Relaxed structures: amorphous Hf31Al30Ti21Y18 oxide

A learned potential made each cell by melting and quenching, and DFT then relaxed it at 0 K.

A cell of the glass, with its volume free (Al11Hf11O65Ti8Y7), relaxed in r2SCAN+rVV10:
102
Lattice="10.6666 0 0 0 10.6666 0 0 0 10.6666" pbc="T T T"
Al 6.981 6.044 0.007
Y 0.592 6.978 0.035
O 8.347 2.718 0.308
Al 5.592 9.087 0.269
O 9.183 0.246 0.367
O 6.101 1.705 0.526
Y 3.924 1.729 0.717
O 1.12 0.591 0.81
O 2.973 6.565 0.799
Hf 8.584 8.957 0.788
O 6.866 7.666 0.99
O 2.287 3.415 1.114
Hf 10.057 1.855 1.425
O 7.348 4.94 1.374
O 9.55 7.417 1.358
O 4.879 3.753 1.816
Ti 4.36 5.501 1.79
O 1.281 8.691 1.835
Hf 6.896 3.01 1.909
O 5.484 9.332 1.991
O 0.803 5.944 2.07
O 10.469 3.609 2.264
Y 9.252 5.539 2.306
O 3.269 0.355 2.41
Al 1.484 4.3 2.43
Ti 1.534 10.393 2.408
O 8.365 1.722 2.606
O 8.057 9.363 2.704
Al 6.692 8.021 2.873
O 5.458 6.386 2.983
O 2.906 5.422 3.097
O 0.323 1.023 3.21
O 5.76 1.574 3.218
Hf 1.693 7.283 3.36
O 3.51 8.243 3.439
Ti 4.36 9.739 3.371
O 7.746 6.838 3.814
O 7.501 3.925 3.903
Y 7.561 0.366 4.031
O 1.799 3.468 4.025
O 10.501 7.744 4.189
O 10.009 5.327 4.415
O 6.008 9.088 4.377
O 1.614 9.669 4.357
Al 0.737 2.161 4.53
Hf 6.277 5.409 4.721
Hf 4.693 2.088 4.783
O 4.475 4.146 4.752
Al 2.771 4.734 4.91
O 4.059 0.169 4.977
Al 8.899 4.153 5.028
Al 9.102 6.767 5.059
O 2.299 6.437 5.318
O 9.904 2.745 5.359
Hf 10.468 9.353 5.372
O 9.248 0.265 5.614
O 1.838 1.328 5.656
O 6.512 1.647 5.725
O 8.068 5.469 5.948
Al 5.42 8.532 5.948
Al 2.56 10.289 5.916
O 5.683 6.822 6.016
O 9.039 8.144 6.204
O 3.731 8.814 6.52
O 2.049 3.936 6.653
O 6.117 4.137 6.74
O 4.254 2.313 6.829
O 1.153 9.242 6.823
Hf 9.519 1.72 7.149
Hf 2.283 7.44 7.153
Ti 6.149 2.445 7.304
O 6.212 9.312 7.3
O 0.491 6.47 7.363
Ti 2.504 2.085 7.476
O 2.979 0.23 7.683
Ti 0.765 4.78 7.724
O 9.854 3.853 7.847
O 0.645 1.494 7.88
Y 6.001 5.867 8.012
O 3.7 6.202 8.029
O 7.883 2.384 8.228
Y 8.245 8.711 8.164
O 9.034 0.168 8.402
Hf 4.65 10.082 8.447
O 5.792 1.066 8.611
O 7.423 7.058 9.196
O 2.152 7.931 9.202
O 2.767 2.407 9.316
O 7.232 4.603 9.416
O 1.476 4.937 9.414
O 4.888 8.211 9.517
Y 0.36 10.577 9.488
Ti 8.931 3.975 9.607
Ti 3.647 6.879 9.797
O 9.955 8.672 9.772
Hf 7.526 1.095 9.884
O 7.054 9.756 10.121
O 10.638 2.614 10.201
Al 1.551 3.363 10.209
O 9.665 5.326 10.438
O 4.339 10.394 10.41
O 5.155 5.82 10.538

A cell of the glass, with its volume free (Al11Hf12O65Ti7Y7), relaxed in r2SCAN+rVV10:
102
Lattice="10.5934 0 0 0 10.5934 0 0 0 10.5934" pbc="T T T"
O 6.601 4.101 0.195
O 9.436 4.299 0.193
Y 4.607 9.99 0.176
O 8.882 9.15 0.288
O 5.623 1.42 0.387
Y 1.65 0.966 0.535
Y 3.94 6.688 0.644
O 3.876 3.168 0.944
O 2.068 5.481 0.915
O 9.388 1.364 1.012
Hf 7.297 8.223 1.259
O 9.868 6.461 1.484
O 5.266 8.452 1.636
O 1.361 2.704 1.72
Hf 0.557 8.092 1.835
O 2.567 8.124 1.767
O 3.607 0.527 1.868
O 0.66 10.082 1.866
Al 4.735 1.996 2.025
O 7.292 10.236 1.982
O 4.494 5.488 2.309
Hf 2.719 4.183 2.485
Ti 9.025 5.04 2.541
Hf 9.436 0.15 2.647
O 7.327 6.74 2.672
O 9.208 8.69 2.765
O 6.289 1.794 2.934
O 0.528 4.706 2.948
O 9.195 3.16 3.05
Al 5.992 5.622 3.129
Al 0.367 2.869 3.176
O 7.178 4.343 3.26
Y 3.415 9.397 3.33
O 4.167 3.032 3.477
Al 6.6 0.047 3.6
O 0.103 1.212 3.856
Ti 7.546 2.649 4.022
O 9.334 5.867 4.042
O 0.721 7.561 3.953
O 8.145 0.833 4.157
O 2.565 5.695 4.247
O 1.775 3.057 4.301
Al 0.722 5.785 4.349
Hf 8.345 7.713 4.344
O 6.849 8.975 4.441
O 5.003 10.589 4.383
O 5.669 5.974 4.824
O 1.803 9.986 4.791
O 4.148 8.132 5.009
Al 4.408 2.97 5.215
Al 0.652 8.763 5.263
O 9.509 9.189 5.341
Hf 1.525 1.385 5.387
Ti 3.861 6.313 5.386
O 6.16 2.748 5.547
O 8.468 3.184 5.858
Ti 5.354 9.407 5.886
O 3.46 1.745 6.037
O 0.255 5.26 5.984
O 8.366 6.759 6.127
O 4.077 4.437 6.219
Y 6.907 4.986 6.368
O 6.938 0.017 6.576
Al 9.973 3.833 6.569
Al 8.535 9.778 6.731
O 0.483 2.511 6.778
O 0.849 7.956 6.819
O 3.284 6.692 7.103
O 6.141 8.282 7.108
O 4.068 9.947 7.109
O 9.201 0.736 7.246
O 1.642 0.343 7.262
Hf 7.318 1.92 7.286
Hf 9.906 6.646 7.394
O 9.072 4.715 7.83
Ti 3.729 1.123 7.86
Hf 3.002 4.839 7.994
O 9.047 8.624 7.965
Y 2.435 8.821 8.131
Ti 0.194 1.018 8.182
O 6.573 3.682 8.192
O 6.593 6.144 8.164
O 5.487 1.42 8.35
O 3.332 2.857 8.534
O 1.161 5.457 8.587
Ti 6.001 7.793 8.824
O 8.38 2.089 9.193
O 0.276 10.14 9.3
O 9.379 6.669 9.39
O 4.216 8.088 9.428
O 3.044 0.194 9.458
O 4.203 5.124 9.492
Hf 7.686 5.122 9.513
O 0.525 2.23 9.577
Al 9.869 8.614 9.569
Hf 5.11 3.18 9.845
O 6.513 9.336 9.844
O 0.791 7.795 10.319
Al 9.604 2.617 10.374
Hf 0.387 5.684 10.439
Y 7.601 0.512 10.509
O 6.796 6.828 10.473

A cell of the glass, with its volume free (Al10Hf11O62Ti8Y6), relaxed in r2SCAN+rVV10:
97
Lattice="10.5029 0 0 0 10.5029 0 0 0 10.5029" pbc="T T T"
O 6.274 8.125 0.143
Al 2.066 3.944 0.206
O 5.368 1.201 0.253
Ti 9.607 9.816 0.386
O 7.797 10.496 0.364
O 3.292 10.238 0.531
O 0.286 3.602 0.556
O 6.764 4.727 0.616
O 3.188 7.541 0.662
Ti 8.52 4.314 0.915
O 0.727 8.789 0.909
O 2.499 2.293 1.001
O 8.772 8.136 1.008
Al 3.891 1.247 1.206
O 3.176 4.717 1.39
Y 4.916 6.306 1.486
Y 0.133 6.676 1.476
Ti 2.481 8.984 1.501
Hf 0.537 1.847 1.799
Hf 7.019 9.153 1.993
O 9.537 0.116 2.254
O 9.261 2.652 2.471
O 8.989 5.439 2.493
O 5.291 8.328 2.547
O 1.492 0.247 2.741
O 4.196 0.99 2.958
O 6.359 5.709 3.066
O 6.851 0.374 3.153
O 1.133 5.593 3.154
O 1.27 2.977 3.324
Hf 2.853 4.249 3.335
O 2.927 8.851 3.267
Al 8.365 1.361 3.403
O 7.967 8.174 3.383
O 3.788 6.277 3.477
Al 7.88 6.471 3.48
O 0.18 7.942 3.644
Ti 0.079 9.757 3.707
Al 5.644 1.691 3.824
O 7.143 2.726 3.799
O 4.654 3.371 3.844
Y 10.006 4.137 4.119
Ti 4.308 7.881 4.186
Ti 2.873 0.305 4.264
Hf 6.253 4.406 4.605
O 9.426 0.453 4.698
Hf 1.344 6.672 4.896
O 7.947 5.628 5.037
O 5.886 8.164 5.132
O 1.364 9.864 5.054
O 2.526 4.842 5.245
O 2.617 1.651 5.393
O 3.956 9.807 5.476
O 5.684 1.328 5.604
O 9.321 2.723 5.607
O 2.981 7.565 5.693
O 0.082 5.466 5.779
O 5.201 5.558 5.981
Hf 6.006 9.87 6.247
Al 9.862 1.146 6.372
O 8.012 9.26 6.437
O 6.858 3.561 6.473
Al 3.663 4.98 6.551
Y 6.876 6.859 6.673
O 0.648 7.793 6.784
Hf 2.253 9.139 6.837
Al 8.459 3.254 7.018
O 4.108 3.299 7.105
Al 5.685 2.397 7.154
O 0.172 10.199 7.181
O 0.577 2.096 7.3
Ti 9.504 8.815 7.348
Hf 2.536 2.055 7.389
O 2.612 5.697 7.767
O 8.888 7.051 7.828
O 5.727 8.589 7.753
O 3.093 0.264 7.935
O 8.637 1.637 7.91
Y 0.252 5.789 7.924
O 5.957 0.717 8.028
O 9.435 4.126 8.165
O 2.966 8.243 8.58
O 6.818 6.011 8.703
O 6.099 3.123 8.855
O 1.855 3.208 9.063
Hf 10.315 2.565 9.183
O 9.147 9.064 9.187
Y 4.665 9.597 9.348
Ti 2.98 6.554 9.379
Al 5.995 4.727 9.489
Hf 7.037 1.469 9.665
Hf 7.961 7.347 9.745
O 4.462 5.548 9.771
O 1.42 5.813 10.08
O 8.448 2.789 10.331
O 0.048 0.896 10.397
O 9.144 5.768 10.417

A cell of the glass, with its volume free (Al12Hf11O65Ti8Y6), relaxed in r2SCAN+rVV10:
102
Lattice="10.5971 0 0 0 10.5971 0 0 0 10.5971" pbc="T T T"
Ti 1.418 9.18 0.048
Hf 9.518 0.391 0.062
O 5.241 1.115 0.073
O 2.848 5.617 0.152
Ti 2.902 3.397 0.435
O 7.152 3.521 0.42
Y 9.163 7.313 0.422
O 5.857 8.452 0.722
O 3.032 8.707 0.656
O 2.794 1.526 0.907
Hf 9.061 3.503 0.922
O 8.04 9.526 0.954
O 0.604 0.035 1.222
O 5.737 5.608 1.229
Hf 4.311 7.13 1.155
O 4.425 3.445 1.404
O 0.59 7.819 1.409
Hf 1.136 5.839 1.581
O 8.989 1.595 1.678
O 1.59 3.83 1.71
O 9.679 5.281 1.659
Ti 4.48 1.466 2.006
Al 6.988 8.442 2.132
O 8.195 7.192 2.369
Ti 1.489 1.183 2.468
O 2.833 6.56 2.505
O 6.208 2.004 2.594
Hf 6.121 4.137 2.571
O 4.703 10.411 2.738
O 8.183 3.644 2.874
O 5.33 7.793 2.931
Al 7.917 1.834 3.019
O 3.193 2.012 3.366
O 0.357 2.253 3.536
O 1.941 10.442 3.481
Hf 8.887 5.638 3.589
Y 1.478 8.289 3.619
O 0.565 5.899 3.685
O 7.188 9.311 3.694
Y 2.731 4.289 3.835
O 10.152 9.324 3.898
O 6.899 5.452 4.02
Ti 5.262 9.28 4.046
O 4.867 3.968 4.068
O 8.199 1.202 4.547
Ti 8.726 8.871 4.693
O 3.579 8.908 4.773
O 3.651 5.926 4.962
O 9.11 7.11 5.044
Y 3.199 0.619 5.296
Ti 0.051 2.428 5.319
O 9.387 4.345 5.254
O 5.503 0.131 5.41
O 1.536 3.676 5.632
Hf 5.524 5.277 5.576
O 0.844 0.928 5.775
Al 3.585 7.422 5.778
O 1.686 7.589 5.835
O 6.561 3.104 6.149
Y 0.311 5.867 6.069
O 5.48 7.364 6.089
Hf 7.163 0.96 6.204
O 8.2 9.747 6.363
Al 8.191 3.847 6.507
O 9.014 2.194 6.699
O 3.674 2.076 7.017
O 4.269 4.437 6.97
O 7.26 5.41 6.972
O 0.343 9.332 7.141
O 2.616 10.261 7.211
Al 2.477 3.488 7.395
Al 1.931 8.591 7.407
Al 5.234 3.024 7.456
O 3.473 7.678 7.531
Al 0.882 0.432 7.607
O 1.655 5.126 7.749
O 1.012 2.314 7.816
O 9.556 7.01 7.819
Hf 9.22 9.015 8.005
O 6.06 1.464 8.073
O 9.217 4.16 8.062
Hf 5.402 7.819 8.121
Al 9.912 2.47 8.332
Al 8.446 5.731 8.25
O 9.787 0.563 8.484
O 7.28 8.683 8.774
O 4.848 9.55 8.944
Y 3.581 0.791 8.962
O 5.805 3.742 9.053
O 1.562 7.896 9.082
O 3.001 3.181 9.257
Ti 1.812 6.096 9.255
O 1.59 10.552 9.416
O 5.131 6.508 9.545
Al 6.437 2.244 9.811
O 7.824 5.884 9.864
O 9.97 9.066 9.932
O 7.696 0.997 9.965
O 10.029 2.482 10.13
Al 6.2 5.147 10.128
O 0.321 5.784 10.192
Hf 6.432 9.969 10.176

A cell of the glass, with its volume free (Al11Hf11O63Ti7Y7), relaxed in r2SCAN+rVV10:
99
Lattice="10.4568 0 0 0 10.4568 0 0 0 10.4568" pbc="T T T"
O 5.608 2.171 0.062
O 8.223 5.255 0.139
O 7.797 7.766 0.112
Al 3.306 4.313 0.216
Ti 7.028 3.278 0.264
Hf 10.293 4.74 0.313
O 3.726 8.494 0.289
O 10.339 2.64 0.476
Hf 5.646 8.096 0.562
O 10.325 6.883 0.791
O 1.729 4.812 1.026
Y 2.261 7 1.016
O 4.249 5.55 1.129
O 7.823 1.853 1.308
O 6.041 9.883 1.378
Hf 8.029 10.302 1.43
Hf 4.331 1.198 1.461
O 3.454 3.041 1.561
Hf 8.5 6.751 1.801
O 6.636 3.942 1.981
O 10.089 0.209 2.116
Al 10.288 1.94 2.127
O 6.426 6.738 2.098
O 3.021 0.078 2.294
Al 5.49 5.228 2.304
O 9.487 5.034 2.353
O 8.749 8.641 2.433
Al 7.109 2.384 2.939
O 0.947 3.002 2.934
O 5.411 1.625 3.103
Hf 2.63 4.199 3.131
O 2.651 6.404 3.188
O 9.026 2.552 3.316
O 1.503 8.686 3.383
Al 10.2 9.282 3.41
O 7.556 0.414 3.461
Al 3.146 9.48 3.637
O 4.693 8.496 3.686
O 4.626 4.787 3.794
Ti 10.031 4.115 3.896
O 1.1 5.057 4.305
O 9.907 7.553 4.337
Ti 1.261 6.951 4.44
O 6.876 3.166 4.53
Hf 6.222 9.718 4.546
O 2.864 2.913 4.749
O 10.093 10.275 4.858
Y 4.525 6.705 4.99
O 3.842 10.418 5.036
O 8.84 4.985 5.113
Y 8.636 1.454 5.234
Y 4.934 2.312 5.181
O 6.743 6.297 5.341
O 7.765 8.875 5.515
O 0.069 3.034 5.603
Al 7.127 4.549 5.622
O 2.429 7.518 5.662
O 6.493 0.732 5.833
Hf 8.634 7.089 6.003
O 0.1 6.092 6.437
O 1.558 0.496 6.546
Hf 1.854 2.566 6.467
O 5.449 8.776 6.523
Al 0.082 10.016 6.525
O 8.157 3.103 6.674
O 5.602 4.023 6.71
Al 3.221 10.414 6.669
O 2.6 4.434 6.992
O 3.712 1.587 7.237
Hf 9.822 4.365 7.166
O 4.199 6.524 7.233
O 0.071 8.485 7.311
O 9.285 0.556 7.355
O 7.994 5.354 7.527
Y 1.716 6.824 7.746
Y 7.238 10.001 7.698
Ti 6.903 3.168 7.988
Ti 4.034 4.789 8.022
O 8.119 7.752 8.028
Ti 4.822 8.155 8.043
O 3.211 9.2 7.971
O 0.507 2.805 8.079
O 6.104 1.569 8.171
O 0.064 5.348 8.902
Al 4.483 1.731 8.966
Ti 7.419 6.259 9.131
Hf 10.007 1.432 9.244
O 3.742 3.328 9.237
O 5.809 9.24 9.169
O 8.3 2.823 9.281
O 6.254 4.386 9.275
O 5.702 6.811 9.306
O 3.044 5.668 9.352
O 0.921 0.038 9.531
Y 9.882 8.498 9.504
O 1.553 8.053 9.632
Al 2.541 9.615 9.682
O 8.641 10.376 9.903
O 3.6 0.598 9.978

A cell of the glass, with its volume free (Al10Hf11O62Ti8Y6), relaxed in r2SCAN+rVV10:
97
Lattice="10.6076 0 0 0 10.6076 0 0 0 10.6076" pbc="T T T"
Y 2.28 4.056 0.15
O 4.838 0.061 0.201
O 10.424 0.359 0.44
O 5.839 7.512 0.356
Hf 6.479 9.427 0.435
Hf 5.598 1.997 0.724
O 4.363 3.552 0.743
O 3.509 5.951 0.721
O 7.42 0.688 0.772
Ti 9.996 9.132 0.812
O 9.018 7.46 0.908
O 2.497 1.415 1.102
O 7.165 3.391 1.084
Y 9.247 2.117 1.448
Hf 5.37 5.399 1.424
O 0.907 5.936 1.394
O 0.873 3.349 1.733
O 7.293 5.792 2.325
Hf 2.622 6.881 2.369
O 6.969 9.18 2.412
O 5.185 1.546 2.661
O 9.721 9.117 2.671
Al 7.424 3.968 2.812
O 4.647 6.972 2.843
Hf 8.223 7.475 2.809
Hf 1.815 1.876 2.959
O 9.19 3.895 2.979
O 10.566 1.055 3.055
Hf 0.339 4.892 3.076
O 5.661 4.146 3.151
O 1.71 8.412 3.154
O 7.694 2.03 3.255
Hf 6.552 0.335 3.61
O 2.184 5.471 3.619
O 9.769 6.525 3.846
O 2.192 0.225 4.023
Hf 0.497 9.741 4.051
Al 5.009 2.89 4.191
O 4.919 9.656 4.208
O 3.238 2.629 4.351
O 0.792 3.271 4.391
Ti 5.195 7.892 4.406
O 7.035 7.609 4.577
Y 9.395 2.218 4.737
O 8.144 10.53 4.832
O 5.69 1.478 5.149
O 3.951 6.751 5.409
O 10.534 0.501 5.649
Al 2.055 3.18 5.624
O 7.952 3.676 5.553
Al 9.914 6.902 5.594
Y 3.663 0.476 5.661
O 10.48 8.577 5.731
O 5.064 3.878 5.778
Al 4.126 5.214 6.277
O 8.379 6.35 6.315
O 0.066 5.545 6.389
O 5.529 8.305 6.4
Ti 9.028 10.375 6.394
Al 7.145 7.609 6.467
O 2.53 4.529 6.623
O 2.001 1.785 6.662
Ti 8.877 4.491 6.831
O 2.89 9.372 6.763
O 10.154 3.048 6.972
Y 6.284 2.557 7.118
Ti 3.802 7.835 7.1
O 8.223 8.887 7.147
O 7.984 1.093 7.236
Al 1.383 5.532 7.533
O 2.096 7.113 7.574
O 4.626 0.929 7.691
Al 0.558 1.805 7.713
O 4.578 5.945 7.822
O 7.662 4.153 8.096
Y 1.057 8.946 8.131
O 10.259 0.254 8.224
O 7.032 7.151 8.384
O 9.986 7.415 8.646
Al 8.425 8.153 8.73
O 4.392 8.335 8.828
Ti 4.53 10.264 8.931
O 6.423 10.035 9.039
O 1.133 5.175 9.227
Hf 8.169 0.794 9.271
O 1.334 2.283 9.324
Ti 5.549 6.646 9.274
O 2.488 10.296 9.307
O 6.482 2.258 9.406
O 8.972 2.452 9.906
Al 7.657 3.865 9.906
O 8.509 9.36 10.041
O 6.132 5.122 10.099
Ti 1.514 0.801 10.345
O 8.971 5.003 10.337
Hf 10.352 6.279 10.328
O 0.767 8.405 10.607
